Relaxed point defects in GaTi3O12Tl9 (Pm)

Each is one defect in a periodic cell, named by the atoms that it adds and removes. Nearby atoms may have rearranged, and its site needn't be the most stable one. Unless it was free, the lattice is the bulk crystal's, which may come from another functional.

Tl in place of one O atom (Ga4O47Ti12Tl37, charge +3), relaxed in r2SCAN:
100
Lattice="0.0333 7.6465 -9.8726 0.0333 -7.6465 -9.8726 -12.8203 0 -0.0242" pbc="T T T"
Ga -11.715 0.021 -19.547
O -10.579 0.075 -18.03
Tl -8.002 -0.043 -17.372
Tl -1.879 0.063 -17.199
O -4.308 0.074 -16.927
Tl -11.356 -1.837 -16.648
Tl -11.228 1.93 -16.522
O -8.561 2.007 -15.996
O -8.621 -1.828 -15.76
O -5.584 2.167 -15.457
Ti -4.982 0.049 -15.261
O -5.468 -1.805 -15.126
Ti -7.297 2.011 -14.765
O -6.901 -3.786 -14.479
Ti -7.366 -1.841 -14.493
O -6.88 0.148 -14.514
O -3.697 0.196 -14.033
O -7.346 3.634 -13.903
O -3.709 3.779 -13.772
O -3.842 -3.771 -13.661
Tl -1.379 -3.834 -13.459
Tl -1.381 3.922 -13.485
Tl -1.267 0.012 -13.442
Tl -10.889 -2.191 -13.046
O -8.212 -1.723 -12.865
Tl -11.488 2.256 -12.681
Tl -8.812 0.596 -12.526
Tl -4.301 -1.847 -12.391
Tl -4.321 1.945 -12.364
Tl -4.313 -5.716 -12.245
Tl -4.344 5.587 -12.186
O -1.977 -5.774 -11.949
O -1.987 -1.837 -11.946
O -2.009 1.944 -11.898
O -2.012 5.711 -11.849
Tl -7.111 -3.797 -11.686
Tl -7.142 3.826 -11.473
O -10.603 -0.297 -11.339
O -10.625 4.066 -11.166
O -10.518 -3.804 -11.109
Tl -6.251 -0.071 -10.534
Ti -1.269 -5.728 -10.264
O -0.811 -3.813 -10.314
Ti -1.29 -1.91 -10.255
O -0.825 0.013 -10.156
Ti -1.321 1.92 -10.227
Ti -1.321 5.762 -10.155
O -12.096 1.95 -10.106
O -0.876 3.84 -10.086
Tl -9.205 -1.839 -10.012
Tl -9.209 5.85 -9.967
Ga -11.761 -0.014 -9.864
Tl -9.211 -5.811 -9.833
Ti -11.757 3.879 -9.756
Ti -11.712 -3.817 -9.741
O -12.177 -5.689 -9.617
O -12.195 -1.935 -9.608
Tl -9.312 1.896 -9.474
O -12.215 5.734 -9.46
O -2.502 -5.712 -8.972
O -2.503 -1.924 -8.946
O -2.531 1.893 -8.885
O -2.575 5.798 -8.89
Tl -4.946 -5.619 -8.55
Tl -5.007 5.708 -8.452
Tl -4.85 -1.954 -8.436
O -10.664 0.167 -8.341
Tl -4.928 1.913 -8.277
O -10.721 3.61 -8.258
O -10.634 -3.805 -8.233
Tl -8.089 -3.656 -7.518
Tl -1.75 -3.828 -7.378
Tl -1.894 -0.023 -7.293
Tl -7.987 3.89 -7.296
Tl -8.088 -0.157 -7.192
Tl -1.984 3.853 -7.239
O -4.088 -3.659 -7.111
O -4.4 3.763 -6.953
Tl -11.445 -1.849 -6.807
O -4.35 -0.158 -6.832
Tl -11.399 1.851 -6.576
O -8.715 1.876 -5.894
O -8.853 -2.032 -5.695
Ga -4.758 -3.737 -5.416
O -5.756 -2.136 -5.186
Ti -5.128 -0.123 -5.192
O -5.565 1.8 -5.164
Ga -5.041 3.799 -5.22
O -7.062 -0.093 -4.552
Ti -7.464 1.873 -4.607
Ti -7.588 -2.047 -4.436
O -3.909 -0.199 -3.892
Tl -1.373 -0.052 -3.517
Tl -10.795 -1.736 -3.097
Tl -10.751 1.805 -2.991
O -8.227 1.939 -2.951
O -8.284 -1.81 -2.752
Tl -7.052 0.074 -1.7
O -10.517 0.002 -1.199
O -0.803 0.003 -0.347

Tl in place of one O atom (Ga4O47Ti12Tl37, charge -1), loosely relaxed in r2SCAN:
100
Lattice="0.0333 7.6465 -9.8726 0.0333 -7.6465 -9.8726 -12.8203 0 -0.0242" pbc="T T T"
Ga -11.709 0.027 -19.492
O -10.702 0.03 -17.881
Tl -7.979 0.104 -17.361
Tl -1.939 0.019 -17.17
O -4.309 -0.004 -16.879
Tl -11.722 2.044 -16.756
Tl -11.659 -1.927 -16.637
O -8.605 -1.873 -15.719
Ti -4.944 -0.006 -15.169
O -5.469 1.895 -15.156
O -5.448 -1.891 -15.106
Tl -9.904 0.218 -14.921
O -6.864 -3.844 -14.507
Ti -7.329 -1.953 -14.451
Ti -7.321 1.913 -14.501
O -6.899 3.813 -14.46
O -6.879 0.001 -14.41
O -3.616 0.03 -13.98
O -3.716 -3.852 -13.794
O -3.727 3.843 -13.814
Tl -1.313 -3.849 -13.462
Tl -1.341 3.883 -13.483
Tl -1.196 0.018 -13.389
O -8.271 1.914 -12.966
O -8.089 -1.954 -12.783
Tl -10.724 -1.932 -12.696
Tl -11.021 2.131 -12.702
Tl -4.307 -1.948 -12.352
Tl -4.311 -5.701 -12.332
Tl -4.3 1.971 -12.329
Tl -4.322 5.664 -12.317
O -1.973 -5.77 -11.889
O -1.965 -1.884 -11.934
O -1.93 1.939 -11.916
O -1.976 5.777 -11.87
Tl -6.969 -0.037 -11.611
Tl -7.172 3.763 -11.568
Tl -6.977 -3.806 -11.452
O -10.649 0.16 -11.233
O -10.599 -3.974 -11.08
O -10.63 3.948 -11.049
Ti -1.326 -5.729 -10.181
O -0.861 -3.825 -10.226
Ti -1.309 -1.903 -10.236
Ti -1.313 1.949 -10.199
O -0.854 3.862 -10.173
Ti -1.313 5.762 -10.166
O -0.846 0.024 -10.144
Tl -9.059 -5.771 -9.993
Tl -9.127 1.643 -9.932
Tl -9.11 5.877 -9.865
Tl -9.004 -1.876 -9.751
Ga -11.773 0.017 -9.753
Ti -11.751 -3.813 -9.716
O -12.187 -1.924 -9.732
O -12.22 1.972 -9.586
Ti -11.743 3.857 -9.639
O -12.263 -5.686 -9.429
O -12.244 5.738 -9.438
O -2.567 -1.919 -8.954
O -2.6 -5.721 -8.926
O -2.594 1.946 -8.945
O -2.577 5.763 -8.899
Tl -5.057 -5.702 -8.459
Tl -5.076 -1.935 -8.49
Tl -5.072 1.913 -8.463
Tl -5.062 5.693 -8.449
O -10.736 -3.71 -8.174
O -10.693 -0.005 -8.196
O -10.708 3.816 -8.108
Tl -8.257 -3.957 -7.251
Tl -2.075 -3.776 -7.269
Tl -1.959 0.003 -7.347
Tl -8.191 3.796 -7.345
Tl -2.06 3.803 -7.25
Tl -8.12 0 -7.247
O -4.425 -3.803 -7.07
O -4.339 -0.029 -7.002
O -4.411 3.8 -7.049
Tl -11.449 -1.809 -6.684
Tl -11.477 1.85 -6.718
O -8.765 -1.911 -5.785
O -8.774 1.878 -5.74
Ga -5.018 -3.798 -5.308
O -5.575 -1.897 -5.273
Ti -5.012 -0.023 -5.303
O -5.541 1.854 -5.262
Ga -5.006 3.786 -5.292
Ti -7.451 -1.918 -4.563
Ti -7.425 1.9 -4.553
O -6.953 -0.014 -4.549
O -3.701 -0.038 -4.082
Tl -1.283 -0.004 -3.503
Tl -10.654 1.832 -3.092
Tl -10.698 -1.786 -3
O -8.17 -1.918 -2.875
O -8.104 1.933 -2.85
Tl -6.898 -0.022 -1.639
O -10.547 0.029 -1.155
O -0.815 0.021 -0.284

Tl in place of one O atom (Ga4O47Ti12Tl37, charge -3), loosely relaxed in r2SCAN:
100
Lattice="0.0333 7.6465 -9.8726 0.0333 -7.6465 -9.8726 -12.8203 0 -0.0242" pbc="T T T"
Ga -11.692 -0.057 -19.623
O -10.606 0.103 -18.086
Tl -7.94 -0.374 -17.414
Tl -1.781 0.014 -17.223
O -4.122 -0.173 -16.81
Tl -11.411 -1.711 -16.515
O -8.445 1.882 -16.46
Tl -11.037 1.897 -16.384
O -8.772 -1.92 -15.628
O -5.278 1.857 -15.345
Ti -4.9 -0.068 -15.176
O -5.5 -1.922 -15.051
Ti -7.196 1.899 -15.136
O -6.926 0.033 -14.736
O -6.936 -3.827 -14.382
Ti -7.421 -1.894 -14.448
O -3.704 -3.915 -13.846
O -3.711 -0.039 -13.838
O -3.79 3.811 -13.767
Tl -1.311 -3.789 -13.485
Tl -1.385 3.8 -13.474
Tl -1.316 0.008 -13.407
Tl -10.687 -1.674 -12.955
Tl -8.733 2.068 -12.933
O -8.08 -1.754 -12.767
Tl -11.581 1.882 -12.425
Tl -4.281 -5.704 -12.323
Tl -4.295 -2.056 -12.265
Tl -4.363 1.992 -12.257
Tl -4.314 5.735 -12.313
O -1.91 -5.733 -11.955
O -1.897 -1.862 -11.874
O -1.925 5.713 -11.907
O -2.067 1.884 -11.794
Tl -7.154 -3.808 -11.518
Tl -6.649 0.083 -11.383
O -10.606 -3.57 -11.164
Tl -6.748 3.813 -11.174
O -10.725 0.018 -10.913
O -10.805 3.923 -10.877
Ti -1.231 -5.733 -10.267
O -0.832 -3.82 -10.191
Ti -1.326 5.731 -10.168
Ti -1.295 -1.906 -10.148
Tl -9.1 -1.61 -10.118
Ti -1.374 1.915 -10.102
O -0.927 3.825 -10.078
Tl -9.126 5.66 -10.086
O -0.867 0.012 -10.005
Tl -9.039 1.871 -9.983
O -12.082 -5.71 -9.887
Ti -11.692 -3.785 -9.751
Tl -9.202 -5.894 -9.643
O -12.272 -1.951 -9.394
Ga -11.834 0.013 -9.428
Ti -11.846 3.843 -9.439
O -12.331 1.955 -9.265
O -12.344 5.731 -9.316
O -2.484 -5.756 -8.965
O -2.592 -1.948 -8.914
O -2.618 5.795 -8.945
O -2.645 1.919 -8.836
Tl -5.043 -1.872 -8.525
Tl -5.054 5.665 -8.482
Tl -4.954 -5.75 -8.365
Tl -5.134 1.928 -8.42
O -10.641 -3.919 -8.242
O -10.781 3.918 -7.924
O -10.875 -0.054 -7.815
Tl -8.047 -3.486 -7.584
Tl -1.958 -3.847 -7.303
Tl -1.997 -0.01 -7.261
Tl -8.352 0.07 -7.33
Tl -8.274 3.735 -7.339
Tl -2.113 3.858 -7.212
O -4.314 -3.721 -7.097
O -4.382 0.002 -6.989
O -4.466 3.805 -7.032
Tl -11.511 -2.056 -6.634
Tl -11.558 1.916 -6.51
O -8.844 -1.898 -5.723
O -8.874 1.901 -5.703
Ga -4.951 -3.766 -5.361
Ti -5.038 0.029 -5.283
O -5.64 1.888 -5.293
Ga -5.079 3.794 -5.266
O -5.493 -1.856 -5.167
O -6.913 -3.846 -5.044
Ti -7.431 -1.954 -4.613
O -6.982 -0.013 -4.512
Ti -7.5 1.903 -4.547
O -3.668 0.118 -4.133
Tl -1.244 -0.037 -3.51
Tl -10.643 -2.115 -3.149
O -8.022 -2.141 -2.912
Tl -10.702 1.808 -2.871
O -8.18 1.897 -2.85
Tl -7.034 -0.036 -1.695
O -10.574 -0.264 -1.314
O -0.808 -0.006 -0.365

Tl in place of one O atom (Ga4O47Ti12Tl37, charge +2, atomic moments summing to 0.5 μB), relaxed in r2SCAN:
100
Lattice="0.0333 7.6465 -9.8726 0.0333 -7.6465 -9.8726 -12.8203 0 -0.0242" pbc="T T T"
Ga -11.72 0.03 -19.595
O -10.581 0.076 -18.079
Tl -7.996 -0.048 -17.408
Tl -1.87 0.077 -17.174
O -4.291 0.072 -16.859
Tl -11.36 -1.829 -16.67
Tl -11.248 1.923 -16.565
O -8.588 2.027 -16.079
O -8.635 -1.877 -15.836
O -5.618 2.137 -15.385
Ti -5.021 0.067 -15.213
O -5.485 -1.801 -15.09
Ti -7.393 2.006 -14.78
O -6.96 0.12 -14.567
O -6.897 -3.803 -14.522
Ti -7.405 -1.866 -14.541
O -3.767 0.207 -13.95
O -7.414 3.654 -13.969
O -3.739 3.771 -13.69
O -3.836 -3.804 -13.648
Tl -1.375 -3.831 -13.438
Tl -1.311 0.044 -13.419
Tl -1.361 3.882 -13.43
Tl -10.867 -2.075 -13.053
O -8.267 -1.789 -12.93
Tl -11.328 2.06 -12.698
Tl -4.334 -1.878 -12.355
Tl -8.463 0.584 -12.334
Tl -4.347 1.968 -12.28
Tl -4.337 -5.73 -12.247
Tl -4.363 5.606 -12.165
O -2.001 -5.783 -11.946
O -2.001 -1.821 -11.943
O -2.03 1.938 -11.864
O -2.03 5.72 -11.834
Tl -7.156 -3.773 -11.707
Tl -7.209 3.831 -11.514
O -10.635 -0.175 -11.352
O -10.531 -3.808 -11.148
O -10.604 4.024 -11.145
Tl -6.046 -0.015 -10.414
Ti -1.277 -5.72 -10.268
O -0.813 -3.808 -10.35
Ti -1.298 -1.906 -10.254
Ti -1.325 1.928 -10.196
Ti -1.32 5.766 -10.15
Tl -9.168 -1.747 -10.073
O -0.838 0.016 -10.136
O -0.881 3.849 -10.097
O -12.121 1.955 -10.005
Tl -9.222 5.86 -9.984
Tl -9.221 -5.801 -9.86
Ti -11.71 -3.805 -9.776
Ga -11.768 -0.007 -9.847
Ti -11.757 3.875 -9.754
O -12.183 -5.682 -9.648
O -12.199 -1.931 -9.624
Tl -9.305 1.908 -9.51
O -12.21 5.744 -9.507
O -2.489 -5.701 -8.957
O -2.503 -1.95 -8.943
O -2.55 5.806 -8.857
O -2.519 1.909 -8.848
Tl -4.928 -5.615 -8.474
Tl -4.873 -2.062 -8.371
Tl -4.986 5.719 -8.416
O -10.647 -3.813 -8.257
O -10.65 0.129 -8.332
Tl -4.937 1.954 -8.198
O -10.74 3.678 -8.233
Tl -8.119 -3.627 -7.584
Tl -7.998 3.862 -7.357
Tl -1.704 -3.831 -7.349
Tl -1.916 -0.043 -7.301
Tl -8.108 -0.14 -7.246
Tl -1.95 3.854 -7.22
O -4.002 -3.751 -7.005
O -4.334 3.829 -6.917
Tl -11.448 -1.848 -6.825
O -4.345 -0.177 -6.845
Tl -11.397 1.852 -6.628
O -8.708 1.87 -5.919
O -8.851 -1.999 -5.744
Ga -4.764 -3.781 -5.351
O -5.746 -2.15 -5.2
Ti -5.118 -0.131 -5.208
O -5.548 1.798 -5.209
Ga -5.031 3.813 -5.211
O -7.038 -0.092 -4.572
Ti -7.451 1.869 -4.642
Ti -7.594 -2.036 -4.478
O -3.901 -0.198 -3.905
Tl -1.377 -0.058 -3.513
Tl -10.803 -1.788 -3.112
Tl -10.742 1.829 -3.033
O -8.222 1.935 -2.991
O -8.294 -1.804 -2.795
Tl -7.08 0.074 -1.719
O -10.536 0.004 -1.254
O -0.818 0.012 -0.352

Tl in place of one O atom (Ga4O47Ti12Tl37, charge -2, atomic moments summing to 0.6 μB), loosely relaxed in r2SCAN:
100
Lattice="0.0333 7.6465 -9.8726 0.0333 -7.6465 -9.8726 -12.8203 0 -0.0242" pbc="T T T"
Ga -11.685 -0.071 -19.622
O -10.627 0.082 -18.063
Tl -8.006 -0.328 -17.425
Tl -1.732 0.015 -17.226
O -4.044 -0.161 -16.747
Tl -11.438 -1.764 -16.545
Tl -11.105 1.88 -16.432
O -8.494 1.808 -16.293
O -8.77 -1.862 -15.61
O -5.392 1.811 -15.466
Ti -4.917 -0.081 -15.167
O -5.587 -1.894 -15.131
Ti -7.246 1.849 -15
O -6.862 3.772 -14.844
O -6.942 -3.821 -14.372
Ti -7.455 -1.9 -14.404
O -6.927 0.06 -14.396
O -3.789 -3.855 -13.782
O -3.766 -0.035 -13.808
O -3.801 3.762 -13.8
Tl -1.373 -3.809 -13.495
Tl -1.41 3.837 -13.498
Tl -1.361 -0.053 -13.436
Tl -10.732 -1.778 -12.935
Tl -8.779 2.75 -12.833
O -8.192 -1.869 -12.739
Tl -11.592 1.869 -12.548
Tl -4.306 -5.707 -12.287
Tl -4.325 5.712 -12.326
Tl -4.34 -2.038 -12.191
Tl -4.318 1.981 -12.242
O -1.942 -5.722 -11.937
O -1.941 -1.894 -11.882
O -1.959 5.71 -11.909
O -2.008 1.887 -11.849
Tl -6.826 0.167 -11.627
Tl -7.165 -3.833 -11.49
O -10.522 -3.635 -11.138
O -10.635 0.09 -11.011
Tl -6.547 3.826 -10.888
O -10.808 3.869 -10.913
Ti -1.218 -5.736 -10.266
O -0.804 -3.818 -10.19
Ti -1.273 -1.907 -10.178
Ti -1.333 5.726 -10.177
Tl -9.093 -1.614 -10.083
O -0.823 0.008 -10.105
Ti -1.364 1.904 -10.125
O -0.929 3.815 -10.103
Tl -9.106 5.624 -10.139
O -12.067 -5.72 -9.882
Tl -9.028 1.898 -9.913
Tl -9.211 -5.936 -9.754
Ti -11.668 -3.798 -9.76
O -12.205 -1.933 -9.507
Ga -11.784 0.028 -9.538
Ti -11.843 3.83 -9.469
O -12.33 1.944 -9.316
O -12.33 5.715 -9.349
O -2.446 -5.758 -8.945
O -2.546 -1.925 -8.917
O -2.645 1.879 -8.877
O -2.605 5.794 -8.935
Tl -5.016 -1.886 -8.504
Tl -4.943 -5.782 -8.38
Tl -5.116 1.907 -8.366
Tl -5.042 5.714 -8.401
O -10.673 -3.916 -8.213
O -10.743 3.867 -7.975
O -10.806 -0.036 -7.932
Tl -8.079 -3.601 -7.54
Tl -1.951 -3.846 -7.316
Tl -8.304 0.05 -7.31
Tl -1.96 -0.016 -7.27
Tl -8.255 3.774 -7.276
Tl -2.102 3.845 -7.241
O -4.312 -3.747 -7.108
O -4.337 0.001 -6.961
O -4.456 3.804 -7.008
Tl -11.504 -1.987 -6.694
Tl -11.546 1.875 -6.561
O -8.78 -1.887 -5.755
O -8.853 1.883 -5.702
Ga -4.967 -3.778 -5.385
Ti -5.024 0.033 -5.269
O -5.644 1.887 -5.281
Ga -5.098 3.81 -5.257
O -5.492 -1.859 -5.207
Ti -7.398 -1.956 -4.607
O -6.964 -0.021 -4.466
Ti -7.498 1.893 -4.53
O -3.682 0.099 -4.092
Tl -1.25 -0.026 -3.488
Tl -10.691 -2.017 -3.221
O -8.023 -2.179 -2.917
Tl -10.726 1.807 -2.924
O -8.193 1.896 -2.84
Tl -7.021 -0.05 -1.698
O -10.538 -0.234 -1.295
O -0.797 -0.016 -0.383
